Relaxed point defects in In2Te5 (I4/m)

Each is one defect in a periodic cell, named by the atoms that it adds and removes. Nearby atoms may have rearranged, and its site needn't be the most stable one. Unless it was free, the lattice is the bulk crystal's, which may come from another functional.

One In vacancy (In15Te40, charge +1), relaxed in r2SCAN+rVV10:
55
Lattice="8.1046 -8.1046 7.3516 8.1046 8.1046 7.3516 -8.1046 -8.1046 7.3516" pbc="T T T"
Te -4.038 -4.05 3.695
Te 4.054 -4.06 3.695
Te -1.445 -2.466 3.659
Te 2.466 -1.46 3.678
In 0.001 -4.045 5.513
In 4.067 -0.044 5.528
Te -5.543 -6.476 7.344
Te 2.603 -6.509 7.332
Te 0.003 -0.002 7.325
Te 2.6 1.553 7.343
Te 6.529 -5.569 7.378
Te -1.585 -5.499 7.353
Te 1.592 -2.597 7.354
Te 5.549 -1.622 7.366
Te 6.486 2.625 7.351
In -4.088 -8.094 9.183
In 4.054 -8.07 9.186
In 0.011 -4.06 9.205
In 4.077 0.002 9.186
In 8.114 4.05 9.163
Te -1.465 -10.606 11.048
Te 2.508 -9.563 11.023
Te -2.504 -6.629 11.037
Te 5.681 -6.613 11.013
Te 1.434 -5.671 11.034
Te 9.633 -5.632 11.011
Te 6.584 -2.483 10.981
Te -1.434 -2.442 11.011
Te 2.51 -1.481 11.04
Te 10.533 -1.493 11.019
Te 5.652 1.446 11.031
Te 9.556 2.467 11.028
Te 12.055 -4.103 11.226
Te 4.167 -4.007 11.224
In 8.105 -4.047 12.739
In 4.095 -8.094 12.845
In 12.125 -0.015 12.845
In 0.001 -4.045 12.864
In 4.048 0.032 12.88
In -0.002 -12.15 12.985
Te 0.045 -8.205 14.498
Te 1.575 -10.627 14.724
Te 5.506 -9.693 14.703
Te 2.575 -6.552 14.674
Te 6.558 -5.513 14.668
Te 1.617 -2.607 14.7
Te 9.654 -2.585 14.668
Te 5.512 -1.548 14.712
Te 13.642 -1.544 14.694
Te 8.103 0.008 14.676
In 4.038 -8.126 16.538
In 8.111 -4.056 16.54
Te 5.606 -6.655 18.37
Te 9.573 -5.6 18.42
Te 8.053 -7.988 21.845

One In vacancy (In15Te40, charge -1, atomic moments summing to 1.2 μB), relaxed in r2SCAN+rVV10:
55
Lattice="8.1046 -8.1046 7.3516 8.1046 8.1046 7.3516 -8.1046 -8.1046 7.3516" pbc="T T T"
Te -4.05 -4.055 3.684
Te 4.062 -4.054 3.684
Te -1.453 -2.475 3.659
Te 2.476 -1.46 3.685
In -0.001 -4.047 5.507
In 4.074 -0.033 5.529
Te 2.596 -6.52 7.33
Te 2.606 1.554 7.344
Te -5.534 -6.488 7.352
Te -1.57 -5.498 7.356
Te 6.514 -5.54 7.363
Te 1.573 -2.599 7.353
Te 5.539 -1.614 7.371
Te 6.505 2.625 7.352
In -4.081 -8.093 9.187
In 4.054 -8.075 9.185
In 0.009 -4.056 9.22
In 4.072 0 9.188
In 8.113 4.052 9.161
Te -1.452 -10.606 11.045
Te 2.504 -9.555 11.025
Te -2.501 -6.641 11.036
Te 5.677 -6.623 11.004
Te 1.439 -5.656 11.035
Te 9.602 -5.646 11.019
Te 6.618 -2.472 10.991
Te -1.436 -2.446 11.012
Te 2.511 -1.466 11.041
Te 10.537 -1.483 11.008
Te 5.642 1.451 11.032
Te 9.561 2.477 11.026
Te 12.051 -4.109 11.111
Te 4.167 -3.994 11.111
In 8.106 -4.05 12.738
In 4.096 -8.09 12.84
In 12.125 -0.018 12.842
In -0.003 -4.045 12.858
In 4.046 0.027 12.88
In 0.002 -12.153 12.986
Te -0.061 -16.097 14.604
Te 0.057 -8.208 14.608
Te 1.59 -10.66 14.715
Te 5.511 -9.683 14.699
Te 8.104 -8.098 14.691
Te 2.595 -6.554 14.673
Te 6.558 -5.504 14.673
Te 1.599 -2.613 14.699
Te 9.655 -2.594 14.671
Te 5.503 -1.552 14.71
Te 13.621 -1.544 14.692
Te 8.106 -0.002 14.697
In 4.04 -8.123 16.536
In 8.112 -4.055 16.54
Te 5.607 -6.661 18.373
Te 9.563 -5.602 18.412

One In vacancy (In15Te40, charge -3), relaxed in r2SCAN+rVV10:
55
Lattice="8.1046 -8.1046 7.3516 8.1046 8.1046 7.3516 -8.1046 -8.1046 7.3516" pbc="T T T"
Te -1.45 -2.488 3.652
Te 2.48 -1.47 3.703
In -0.004 -4.046 5.51
In 4.078 -0.036 5.544
Te 8.017 -7.961 7.307
Te 2.586 -6.525 7.312
Te 6.478 -5.543 7.337
Te 2.616 1.552 7.348
Te 6.501 2.635 7.347
Te -5.525 -6.489 7.37
Te -1.558 -5.501 7.362
Te 1.564 -2.598 7.356
Te 5.532 -1.617 7.394
In 8.114 4.049 9.135
In -4.084 -8.095 9.204
In 4.049 -8.075 9.171
In 0.012 -4.054 9.24
In 4.071 0.004 9.203
Te -4.033 -12.151 11.023
Te -1.441 -10.612 11.048
Te 2.502 -9.542 11.016
Te -2.509 -6.647 11.049
Te 5.673 -6.628 10.986
Te 1.423 -5.656 11.041
Te -1.419 -2.445 11.019
Te 6.62 -2.433 11.01
Te 10.539 -1.475 10.993
Te 5.636 1.469 11.048
Te 9.56 2.491 11.023
Te 4.044 4.045 11.021
Te 9.604 -5.68 11.05
Te 12.019 -4.136 11.064
Te 4.198 -3.962 11.061
Te 2.514 -1.455 11.056
In 8.102 -4.046 12.707
In 4.096 -8.094 12.828
In 12.131 -0.017 12.829
In -0.006 -4.047 12.862
In 4.051 0.029 12.892
In -0.002 -12.151 13.017
Te 1.622 -10.663 14.693
Te 5.523 -9.682 14.682
Te 0.088 -8.242 14.659
Te 8.097 -8.089 14.704
Te 2.599 -6.563 14.66
Te 6.562 -5.493 14.668
Te 1.605 -2.63 14.693
Te 9.651 -2.606 14.665
Te 5.492 -1.55 14.722
Te 13.613 -1.539 14.68
Te 8.115 -0.01 14.703
In 4.042 -8.126 16.521
In 8.114 -4.056 16.538
Te 5.607 -6.668 18.361
Te 9.552 -5.596 18.418

One In vacancy (In15Te40, charge -2, atomic moments summing to 0.6 μB), relaxed in r2SCAN+rVV10:
55
Lattice="8.1046 -8.1046 7.3516 8.1046 8.1046 7.3516 -8.1046 -8.1046 7.3516" pbc="T T T"
Te -1.451 -2.478 3.658
Te 2.486 -1.467 3.698
In -0.002 -4.047 5.508
In 4.089 -0.047 5.545
Te 8.028 -7.988 7.285
Te 2.59 -6.529 7.316
Te 6.493 -5.54 7.345
Te 2.618 1.554 7.344
Te -5.538 -6.488 7.373
Te -1.568 -5.497 7.358
Te 1.57 -2.598 7.354
Te 5.545 -1.621 7.397
Te 6.512 2.626 7.351
In -4.078 -8.095 9.196
In 4.051 -8.078 9.177
In 0.009 -4.054 9.224
In 4.069 0.003 9.197
In 8.112 4.051 9.156
Te 4.049 -12.158 11.028
Te -1.448 -10.611 11.048
Te 2.502 -9.544 11.022
Te -2.499 -6.651 11.046
Te 5.678 -6.616 10.982
Te 9.6 -5.67 11.048
Te 1.438 -5.647 11.034
Te -1.436 -2.455 11.013
Te 6.623 -2.447 11.004
Te 10.535 -1.49 10.992
Te 5.632 1.463 11.045
Te 9.56 2.481 11.025
Te 12.043 -4.128 11.085
Te 4.175 -3.974 11.077
Te 2.507 -1.454 11.053
In 8.103 -4.044 12.721
In 4.103 -8.08 12.825
In 12.121 -0.027 12.826
In -0.003 -4.046 12.858
In 4.041 0.034 12.895
In 0.002 -12.154 13.002
Te 0.074 -8.216 14.642
Te 1.607 -10.666 14.705
Te 5.518 -9.673 14.686
Te 8.105 -8.089 14.694
Te 2.603 -6.553 14.664
Te 6.559 -5.498 14.669
Te 1.594 -2.618 14.699
Te 9.652 -2.598 14.668
Te 5.494 -1.554 14.715
Te 13.61 -1.548 14.682
Te 8.106 -0.005 14.698
In 4.039 -8.124 16.528
In 8.112 -4.054 16.538
Te 5.606 -6.668 18.366
Te 9.559 -5.598 18.412
Te 4.067 -4.054 18.375

One Te vacancy (In16Te39, charge +2), relaxed in r2SCAN+rVV10:
55
Lattice="8.1046 -8.1046 7.3516 8.1046 8.1046 7.3516 -8.1046 -8.1046 7.3516" pbc="T T T"
Te 2.485 -1.401 3.636
Te -1.464 -2.434 3.682
In -0.068 -4.049 5.534
In 3.985 0.065 5.557
Te 0.074 -8.086 7.349
Te 2.559 -6.487 7.346
Te 2.515 1.632 7.347
Te -1.623 -5.573 7.352
Te 6.373 -5.389 7.359
Te 1.546 -2.614 7.351
Te 5.491 -1.5 7.362
Te -0.03 -0.029 7.357
Te 8.087 0.07 7.352
Te 6.549 2.628 7.352
In 8.118 -4.075 9.147
In 3.976 0.067 9.15
In 3.958 -8.046 9.242
In -0.069 -4.046 9.169
In 8.111 4.103 9.193
In -3.364 -8.623 9.628
Te 5.666 1.577 10.878
Te -1.466 -10.643 11.003
Te 5.608 -6.624 11.022
Te 1.418 -5.609 11.027
Te 9.59 -5.633 10.966
Te 3.974 -4.115 11.008
Te 12.115 -3.963 10.996
Te -1.464 -2.428 11.01
Te 10.536 -1.43 10.983
Te 9.526 2.487 11.042
Te 4.007 -12.064 11.063
Te 2.431 -9.532 11.073
Te 6.64 -2.541 11.056
Te 2.485 -1.401 11.075
Te 12.076 3.986 11.053
Te -2.438 -6.534 11.169
In 4.742 -0.506 12.43
In 12.067 0.053 12.814
In 0.01 -12.19 12.915
In 4.051 -8.074 12.89
In 8.187 -4.086 12.864
In 0 -3.992 12.863
Te 1.568 -10.692 14.701
Te 5.489 -9.681 14.71
Te 2.594 -6.47 14.695
Te 6.58 -5.508 14.706
Te 9.763 -2.602 14.704
Te 1.492 -2.458 14.705
Te 5.586 -1.775 14.705
Te 13.561 -1.524 14.71
Te 15.901 -0.022 14.708
In 4.043 -8.069 16.513
In 8.18 -4.076 16.545
Te 5.607 -6.627 18.383
Te 9.585 -5.631 18.441

One Te vacancy (In16Te39, charge -4), relaxed in r2SCAN+rVV10:
55
Lattice="8.1046 -8.1046 7.3516 8.1046 8.1046 7.3516 -8.1046 -8.1046 7.3516" pbc="T T T"
Te -1.374 -2.466 3.594
Te 4.03 -4.005 3.744
Te 2.514 -1.473 3.671
In -0.042 -4.044 5.519
In 4.101 -0.023 5.455
Te -0.393 -8.085 7.348
Te 2.678 -6.476 7.335
Te 1.555 -2.587 7.34
Te 2.636 1.54 7.344
Te 6.885 -5.782 7.363
Te -1.733 -5.386 7.357
Te 5.509 -1.597 7.363
Te 8.101 -0.024 7.36
Te 6.598 2.564 7.372
In -4.678 -7.396 8.948
In 4.054 -8.164 9.106
In 8.17 -4.093 9.182
In -0.013 -4.044 9.176
In 8.225 4.003 9.184
In 4.077 -0.018 9.256
Te 1.471 -5.661 10.948
Te 5.739 1.5 10.902
Te 4.194 3.984 10.922
Te 2.48 -9.552 11.022
Te 5.642 -6.704 10.979
Te 4.029 -4.035 10.955
Te 6.644 -2.499 10.972
Te 2.506 -1.497 11.025
Te 10.599 -1.454 11.048
Te -1.452 -10.6 11.061
Te 9.619 -5.597 11.096
Te -3.897 -4.117 11.137
Te -1.376 -2.472 11.093
Te 9.577 2.45 11.118
Te -2.358 -6.608 11.158
In 4.073 -8.127 12.821
In 0.032 -12.182 12.884
In 0.076 -4.127 12.868
In 8.023 -4.052 12.882
In 12.19 -0.07 12.95
In 3.415 0.656 13.094
Te 1.667 -10.763 14.699
Te 5.523 -9.66 14.712
Te 8.117 -8.079 14.698
Te 2.611 -6.588 14.698
Te 6.437 -5.507 14.715
Te 1.857 -2.839 14.678
Te 9.461 -2.467 14.698
Te 13.372 -1.848 14.717
Te 5.252 -1.376 14.705
Te 0.659 -0.243 14.694
In 8.078 -4.079 16.537
In 4.065 -8.117 16.594
Te 5.642 -6.693 18.43
Te 9.636 -5.609 18.365

One Te vacancy (In16Te39, charge +1, atomic moments summing to 0.6 μB), relaxed in r2SCAN+rVV10:
55
Lattice="8.1046 -8.1046 7.3516 8.1046 8.1046 7.3516 -8.1046 -8.1046 7.3516" pbc="T T T"
Te -1.463 -2.432 3.685
Te 2.472 -1.416 3.656
In -0.07 -4.052 5.538
In 3.972 0.073 5.554
Te 2.561 -6.491 7.345
Te 2.514 1.648 7.343
Te 0.053 -8.097 7.353
Te -1.633 -5.582 7.352
Te 6.347 -5.441 7.355
Te 1.546 -2.614 7.353
Te 5.487 -1.494 7.36
Te 8.085 0.066 7.351
Te 6.55 2.637 7.352
In 8.113 -4.091 9.125
In 3.961 0.075 9.148
In 3.943 -8.061 9.246
In -0.067 -4.056 9.166
In 8.117 4.11 9.192
In -3.33 -8.65 9.667
Te 5.668 1.593 10.846
Te 4.01 -12.072 11.047
Te -1.46 -10.635 11.029
Te 5.613 -6.624 10.998
Te 1.422 -5.615 11.023
Te 9.594 -5.639 10.982
Te 3.974 -4.105 10.989
Te 12.118 -3.971 11.01
Te 6.648 -2.535 11.027
Te -1.464 -2.43 11.004
Te 10.531 -1.429 10.951
Te 9.524 2.485 11.045
Te 2.426 -9.531 11.103
Te 2.472 -1.414 11.053
Te 12.073 3.996 11.071
Te -2.432 -6.514 11.197
In 4.77 -0.53 12.394
In 12.055 0.036 12.809
In 0.009 -12.196 12.936
In 4.059 -8.052 12.887
In 8.178 -4.072 12.857
In 0.008 -3.988 12.864
Te 1.597 -10.672 14.709
Te 5.491 -9.662 14.715
Te 8.074 -8.118 14.706
Te 2.588 -6.46 14.693
Te 6.576 -5.499 14.707
Te 9.76 -2.598 14.704
Te 1.515 -2.46 14.705
Te 5.575 -1.775 14.705
Te 13.561 -1.531 14.714
Te 15.904 -0.034 14.715
In 4.048 -8.043 16.52
In 8.172 -4.064 16.553
Te 5.613 -6.626 18.406
Te 9.593 -5.637 18.427

One Te vacancy (In16Te39, charge -3, atomic moments summing to 0.6 μB), relaxed in r2SCAN+rVV10:
55
Lattice="8.1046 -8.1046 7.3516 8.1046 8.1046 7.3516 -8.1046 -8.1046 7.3516" pbc="T T T"
Te -1.401 -2.462 3.625
Te 4.029 -4.015 3.723
Te 2.511 -1.479 3.67
In -0.052 -4.052 5.523
In 4.096 -0.023 5.452
Te -0.335 -8.07 7.335
Te 2.653 -6.484 7.338
Te 6.864 -5.74 7.337
Te 1.543 -2.596 7.332
Te 2.634 1.544 7.34
Te -1.731 -5.416 7.366
Te 5.517 -1.59 7.361
Te 8.106 -0.019 7.364
Te 6.584 2.572 7.39
In -4.611 -7.384 9.009
In 4.058 -8.141 9.116
In -0.015 -4.053 9.18
In 8.181 -4.092 9.183
In 4.075 -0.015 9.227
In 8.199 4.031 9.197
Te 2.474 -1.543 10.934
Te -1.466 -10.591 11.038
Te 2.484 -9.548 11.017
Te 5.634 -6.698 11.002
Te 1.465 -5.667 10.966
Te 4.043 -4.065 10.977
Te 6.649 -2.509 10.973
Te 4.142 4.026 10.96
Te 9.619 -5.604 11.101
Te -3.915 -4.117 11.139
Te -1.392 -2.48 11.088
Te 10.607 -1.454 11.051
Te 5.595 1.456 11.064
Te 9.559 2.455 11.101
Te -2.339 -6.601 11.184
In 4.062 -8.127 12.845
In 0.03 -12.145 12.875
In 0.046 -4.132 12.861
In 8.041 -4.049 12.883
In 12.196 -0.063 12.948
In 3.434 0.353 13.034
Te 0.702 -0.168 14.506
Te 1.667 -10.744 14.702
Te 5.529 -9.662 14.714
Te 8.122 -8.079 14.704
Te 2.609 -6.571 14.712
Te 6.459 -5.495 14.734
Te 1.828 -2.821 14.652
Te 9.515 -2.481 14.689
Te 13.502 -1.757 14.738
Te 5.276 -1.366 14.71
In 8.087 -4.044 16.529
In 4.07 -8.116 16.591
Te 5.645 -6.691 18.429
Te 9.616 -5.598 18.371

One interstitial In atom (In17Te40, charge +1), relaxed in r2SCAN+rVV10:
57
Lattice="8.1046 -8.1046 7.3516 8.1046 8.1046 7.3516 -8.1046 -8.1046 7.3516" pbc="T T T"
Te 0.005 -0.016 0.038
Te -1.564 -2.684 3.647
Te 2.681 -1.559 3.672
In 0.04 -4.133 5.492
In 4.151 0.047 5.498
Te 2.594 -6.52 7.326
Te -1.58 -5.506 7.341
Te 1.574 -2.589 7.288
Te 8.096 -0.014 7.344
Te 2.595 1.585 7.282
Te 6.521 2.579 7.336
Te -5.507 -6.537 7.379
Te 6.534 -5.517 7.389
Te 5.506 -1.585 7.353
In -3.963 -8.071 9.183
In 3.955 -8.144 9.181
In -0.023 -3.995 9.156
In 8.073 -3.975 9.186
In 3.988 -0.022 9.156
In 8.148 3.946 9.183
In 8.102 -8.099 10.877
Te -1.42 -10.639 11.014
Te 2.401 -9.6 11.013
Te -2.4 -6.617 11.008
Te 5.413 -6.544 11.018
Te 1.415 -5.577 11.016
Te 9.669 -5.42 11.039
Te 3.898 -3.94 11.006
Te 6.612 -2.407 10.998
Te -1.398 -2.348 11.012
Te 2.353 -1.397 11.024
Te 10.637 -1.421 11.015
Te 5.573 1.416 11.01
Te 9.597 2.401 11.028
Te 3.935 3.902 11.013
In 3.956 -8.157 12.85
In 0.023 -12.212 12.873
In -0.038 -4.012 12.869
In 8.052 -3.947 12.851
In 4.015 -0.032 12.874
In 12.209 0.021 12.87
Te 5.513 -9.676 14.65
Te 8.104 -8.09 14.608
Te 6.523 -5.505 14.643
Te 1.579 -10.7 14.687
Te 2.578 -6.531 14.686
Te 1.575 -2.611 14.732
Te 9.682 -2.582 14.695
Te 5.525 -1.581 14.694
Te 13.61 -1.581 14.742
Te 8.108 0.013 14.688
In 4.097 -8.077 16.504
In 8.129 -4.101 16.506
Te 4.171 -12.011 18.361
Te 5.746 -6.706 18.359
Te 9.502 -5.751 18.365
Te 4.195 -4.17 18.371

One interstitial In atom (In17Te40, charge +3), relaxed in r2SCAN+rVV10:
57
Lattice="8.1046 -8.1046 7.3516 8.1046 8.1046 7.3516 -8.1046 -8.1046 7.3516" pbc="T T T"
In -0.003 -0.002 3.244
Te -1.418 -2.568 3.651
Te 2.561 -1.419 3.66
In 0.112 -4.119 5.513
In 4.12 0.116 5.51
Te 2.592 -6.545 7.316
Te -1.552 -5.497 7.332
Te 1.63 -2.571 7.299
Te 5.498 -1.545 7.336
Te 0.003 -0.004 7.256
Te 2.567 1.629 7.293
Te 6.545 2.594 7.325
Te -5.516 -6.485 7.419
Te 6.481 -5.509 7.431
Te 8.1 -8.104 7.483
In 0.072 -4.061 9.13
In 4.057 0.075 9.13
In 3.928 -8.167 9.181
In -3.94 -8.043 9.177
In 8.045 -3.934 9.182
In 8.178 3.93 9.18
Te -1.56 -10.687 11.018
Te 2.294 -9.516 11.026
Te -2.299 -6.695 11.015
Te 5.539 -6.687 11.011
Te 1.556 -5.52 11.028
Te 9.521 -5.545 11.019
Te -3.783 -4.043 11.014
Te 4.041 -3.78 11.013
Te -1.41 -2.476 11.005
Te 6.692 -2.297 11.017
Te 10.686 -1.558 11.023
Te 2.475 -1.407 11.01
Te 5.519 1.557 11.025
Te 9.517 2.293 11.028
In -0.069 -12.162 12.9
In 3.991 -8.226 12.866
In 0.06 -4.044 12.898
In 7.981 -3.991 12.864
In 12.163 -0.071 12.902
In 4.046 0.06 12.9
Te 1.564 -10.704 14.671
Te 5.541 -9.735 14.661
Te 0.003 -8.103 14.677
Te 2.608 -6.555 14.675
Te 6.476 -5.541 14.659
Te 9.647 -2.608 14.679
Te 5.507 -1.567 14.679
Te 8.099 -0.002 14.675
Te 1.621 -2.592 14.774
Te 13.612 -1.625 14.787
In 4.042 -8.174 16.483
In 8.034 -4.048 16.485
Te 5.626 -6.7 18.367
Te 9.511 -5.63 18.373
Te 4.063 -4.325 18.367
Te 11.883 -4.063 18.357

One interstitial In atom (In17Te40, charge -1), relaxed in r2SCAN+rVV10:
57
Lattice="8.1046 -8.1046 7.3516 8.1046 8.1046 7.3516 -8.1046 -8.1046 7.3516" pbc="T T T"
Te -1.425 -2.139 3.016
Te 2.481 -1.478 3.662
Te 4.084 4.01 3.707
In 0.493 -3.18 5.08
In 3.981 -0.092 5.587
In -2.048 -4.091 5.861
Te -5.477 -6.466 7.155
Te 2.541 -6.486 7.178
Te 6.587 -5.512 7.231
Te 6.511 2.587 7.229
Te 5.53 -1.619 7.386
Te 0.09 0.023 7.435
Te 2.601 1.556 7.424
Te 1.727 -2.602 7.543
Te -1.668 -5.943 7.937
In 4.097 -7.968 9.044
In 8.136 -4.073 9.134
In 8.198 3.889 9.093
In -3.921 -7.957 9.15
In 0.041 -4.106 9.203
In 4.112 -0.02 9.252
Te 4.23 4.221 10.847
Te -1.399 -10.538 10.892
Te 2.56 -9.556 10.947
Te 5.691 -6.615 11.005
Te 9.612 -5.692 10.959
Te -1.453 -2.487 11.013
Te 6.702 -2.507 11.034
Te 10.54 -1.474 11.005
Te 5.813 1.434 11.017
Te 1.523 -5.646 11.061
Te 4.115 -4.048 11.052
Te 2.541 -1.437 11.099
Te 9.635 2.552 11.159
Te -2.472 -6.651 11.331
In 0.004 -12.056 12.791
In 4.129 -8.095 12.807
In 8.143 -4.151 12.799
In 0.046 -4.018 12.836
In 12.175 0.036 12.752
In 4.228 -0.036 12.884
Te 2.573 -6.499 14.537
Te 9.832 -2.682 14.521
Te 0.086 0.021 14.542
Te 1.595 -10.665 14.649
Te -0.03 -8.115 14.615
Te 1.649 -2.588 14.642
Te 13.656 -1.497 14.557
Te 8.223 -0.214 14.635
Te 5.507 -9.637 14.732
Te 6.595 -5.545 14.676
Te 5.595 -1.714 14.681
In 3.875 -8.016 16.515
In 8.291 -4.098 16.508
Te 5.656 -6.617 18.256
Te 4.145 -4.058 18.31
Te 9.724 -5.58 18.512

One interstitial In atom (In17Te40, charge -3), relaxed in r2SCAN+rVV10:
57
Lattice="8.1046 -8.1046 7.3516 8.1046 8.1046 7.3516 -8.1046 -8.1046 7.3516" pbc="T T T"
Te -1.562 -2.112 3.096
Te 2.459 -1.457 3.621
Te 4.089 4.003 3.746
In 0.603 -3.152 5.218
In -1.957 -4.354 5.601
In 3.982 -0.111 5.568
Te -5.477 -6.392 7.17
Te 2.554 -6.447 7.159
Te 6.579 -5.523 7.254
Te 5.585 -1.685 7.271
Te 2.569 1.513 7.398
Te 6.511 2.607 7.367
Te 0.105 -0.049 7.462
Te 1.836 -2.533 7.794
Te -1.597 -5.937 7.978
In 4.085 -7.928 9.028
In 8.183 -4.075 9.12
In -3.839 -7.897 9.171
In 4.075 -0.162 9.245
In 8.149 4.05 9.164
In 0.067 -4.096 9.256
Te -1.384 -10.488 10.846
Te 2.479 -9.471 10.897
Te 10.554 -1.452 10.943
Te 5.68 -6.6 10.992
Te 9.614 -5.699 10.972
Te 6.706 -2.515 11.01
Te 5.737 1.482 10.954
Te 9.658 2.523 10.997
Te 1.53 -5.66 11.125
Te 4.11 -4.057 11.096
Te -1.446 -2.495 11.058
Te 2.504 -1.451 11.244
Te -2.43 -6.604 11.432
In 12.167 0.047 12.73
In -0.087 -12.04 12.768
In 4.158 -8.143 12.815
In 8.162 -4.126 12.8
In 0.007 -4.06 12.904
In 4.247 0.019 12.892
Te 9.866 -2.724 14.55
Te 0.11 0.068 14.547
Te 1.589 -10.662 14.576
Te -0.015 -8.125 14.629
Te 2.628 -6.548 14.604
Te 6.576 -5.578 14.602
Te 13.637 -1.459 14.565
Te 5.528 -9.771 14.692
Te 1.648 -2.584 14.652
Te 5.65 -1.702 14.652
Te 8.237 -0.21 14.67
In 4.009 -8.108 16.472
In 8.207 -4.107 16.456
Te 12.085 -3.795 18.107
Te 5.657 -6.604 18.232
Te 4.09 -4.043 18.219
Te 9.639 -5.556 18.455

One interstitial In atom (In17Te40, charge +2, atomic moments summing to 0.6 μB), loosely relaxed in r2SCAN+rVV10:
57
Lattice="8.1046 -8.1046 7.3516 8.1046 8.1046 7.3516 -8.1046 -8.1046 7.3516" pbc="T T T"
Te -0.001 -0.006 0.111
Te -1.5 -2.639 3.65
Te 2.635 -1.499 3.662
In 0.068 -4.143 5.494
In 4.149 0.07 5.496
Te 2.592 -6.532 7.33
Te -1.571 -5.506 7.335
Te 1.597 -2.587 7.276
Te 5.507 -1.571 7.342
Te 2.588 1.599 7.271
Te 6.531 2.587 7.339
Te -5.515 -6.514 7.391
Te 6.511 -5.517 7.402
In 0.008 -4.016 9.139
In 4.01 0.007 9.14
In 3.946 -8.167 9.18
In -3.954 -8.043 9.179
In 8.045 -3.955 9.182
In 8.172 3.945 9.178
In 8.103 -8.104 10.884
Te -1.466 -10.661 11.01
Te 2.358 -9.58 11.015
Te -2.361 -6.632 11.009
Te 5.465 -6.607 11.012
Te 1.463 -5.549 11.016
Te 9.602 -5.468 11.025
Te -3.881 -3.955 11.013
Te 3.953 -3.88 11.011
Te -1.419 -2.406 11.008
Te 6.629 -2.359 11.004
Te 10.659 -1.465 11.013
Te 2.402 -1.417 11.017
Te 5.547 1.461 11.012
Te 9.578 2.358 11.02
In 3.96 -8.18 12.848
In 8.024 -3.954 12.849
In -0.008 -12.191 12.886
In -0.005 -4.024 12.883
In 4.023 -0.002 12.886
In 12.191 -0.008 12.886
Te 5.518 -9.7 14.638
Te 8.105 -8.103 14.592
Te 6.506 -5.517 14.634
Te 1.572 -10.701 14.687
Te -0.001 -8.109 14.69
Te 2.592 -6.538 14.68
Te 1.592 -2.596 14.745
Te 9.669 -2.593 14.686
Te 5.515 -1.574 14.696
Te 8.103 0.003 14.689
Te 13.616 -1.598 14.758
In 4.084 -8.108 16.491
In 8.101 -4.088 16.494
Te 5.696 -6.689 18.364
Te 9.521 -5.7 18.372
Te 4.149 -4.226 18.366
Te 11.984 -4.152 18.364

One interstitial Te atom (In16Te41, charge +2), loosely relaxed in r2SCAN+rVV10:
57
Lattice="8.1046 -8.1046 7.3516 8.1046 8.1046 7.3516 -8.1046 -8.1046 7.3516" pbc="T T T"
Te -1.204 -1.964 3.203
Te 4.008 3.946 3.699
Te 2.473 -1.536 3.769
In -0.059 -3.613 5.21
Te -2.737 -4.634 5.743
In 3.996 -0.128 5.679
Te 2.457 -6.536 7.167
Te 6.606 -5.534 7.273
Te 1.516 -2.677 7.305
Te -5.508 -6.65 7.422
Te 8.051 0.004 7.383
Te 2.561 1.569 7.424
Te 6.464 2.609 7.393
Te 5.484 -1.56 7.581
Te -1.647 -5.973 8
In 4.152 -7.827 8.977
In 8.194 4.051 9.065
In 0.032 -4.068 9.192
In 8.114 -4.061 9.164
In -4.042 -8.172 9.312
In 4.028 0.125 9.365
Te 2.548 -9.404 10.834
Te 10.537 -1.542 10.945
Te -1.446 -10.659 11.027
Te 5.625 -6.496 10.971
Te 9.513 -5.691 11.015
Te 1.492 -5.65 11.022
Te 4.012 -3.95 11.004
Te -1.514 -2.546 10.984
Te 6.655 -2.471 11.034
Te 2.357 -1.394 11.044
Te 9.464 2.542 11.057
Te -2.549 -6.75 11.241
Te 5.898 1.125 11.429
In 12.078 -0.021 12.736
In 0.104 -12.149 12.842
In 4.074 -7.96 12.801
In -0.07 -4.116 12.826
In 8.072 -4.114 12.848
In 3.988 -0.302 13.043
Te 5.494 -9.652 14.565
Te 9.767 -2.725 14.618
Te 1.615 -2.638 14.557
Te 13.576 -1.505 14.575
Te 0.032 -0.031 14.579
Te 1.571 -10.644 14.709
Te 8.141 -8.066 14.736
Te 2.561 -6.522 14.671
Te 6.549 -5.551 14.746
Te 8.166 -0.264 14.744
Te 5.491 -1.783 14.896
In 3.978 -8.162 16.482
In 8.184 -4.096 16.554
Te 12.401 -3.416 17.774
Te 5.6 -6.702 18.286
Te 9.89 -5.398 18.382
Te 4.064 -4.129 18.386

One interstitial Te atom (In16Te41, charge +4), relaxed in r2SCAN+rVV10:
57
Lattice="8.1046 -8.1046 7.3516 8.1046 8.1046 7.3516 -8.1046 -8.1046 7.3516" pbc="T T T"
Te -1.464 -2.609 3.649
Te 2.609 -1.465 3.663
Te 0 -0.001 3.658
In 0.09 -4.179 5.505
In 4.185 0.09 5.507
Te 1.623 -2.573 7.247
Te 2.573 1.622 7.244
Te 2.596 -6.54 7.315
Te -1.567 -5.506 7.344
Te 0.001 0 7.272
Te 6.541 2.597 7.328
Te 8.098 -8.107 7.398
Te -5.539 -6.482 7.418
Te 6.478 -5.535 7.428
Te 5.507 -1.565 7.354
In 0.055 -4.037 9.124
In 4.029 0.053 9.129
In 3.914 -8.198 9.162
In -3.927 -8.009 9.166
In 8.013 -3.927 9.169
In 8.204 3.916 9.166
Te -1.551 -10.713 11.007
Te 2.268 -9.511 11.015
Te -2.27 -6.701 11.009
Te 5.494 -6.643 11.005
Te 1.548 -5.5 11.02
Te 9.569 -5.497 11.021
Te -3.767 -4.032 11.011
Te 4.031 -3.769 11.011
Te -1.418 -2.44 11
Te 6.696 -2.269 11.004
Te 10.71 -1.551 11.007
Te 2.438 -1.419 11.012
Te 5.498 1.547 11.019
Te 9.51 2.266 11.02
In -0.058 -12.183 12.9
In 3.926 -8.2 12.857
In 0.045 -4.024 12.898
In 8.007 -3.919 12.856
In 12.182 -0.057 12.897
In 4.025 0.048 12.903
Te 5.532 -9.73 14.605
Te 6.482 -5.531 14.602
Te 1.562 -10.706 14.677
Te 0 -8.107 14.689
Te 2.595 -6.54 14.686
Te 9.667 -2.596 14.694
Te 5.506 -1.564 14.685
Te 8.102 0.002 14.691
Te 1.621 -2.572 14.773
Te 13.636 -1.627 14.782
In 4.068 -8.156 16.47
In 8.056 -4.076 16.477
Te 5.662 -6.692 18.357
Te 9.521 -5.666 18.37
Te 4.074 -4.341 18.363
Te 11.87 -4.075 18.362
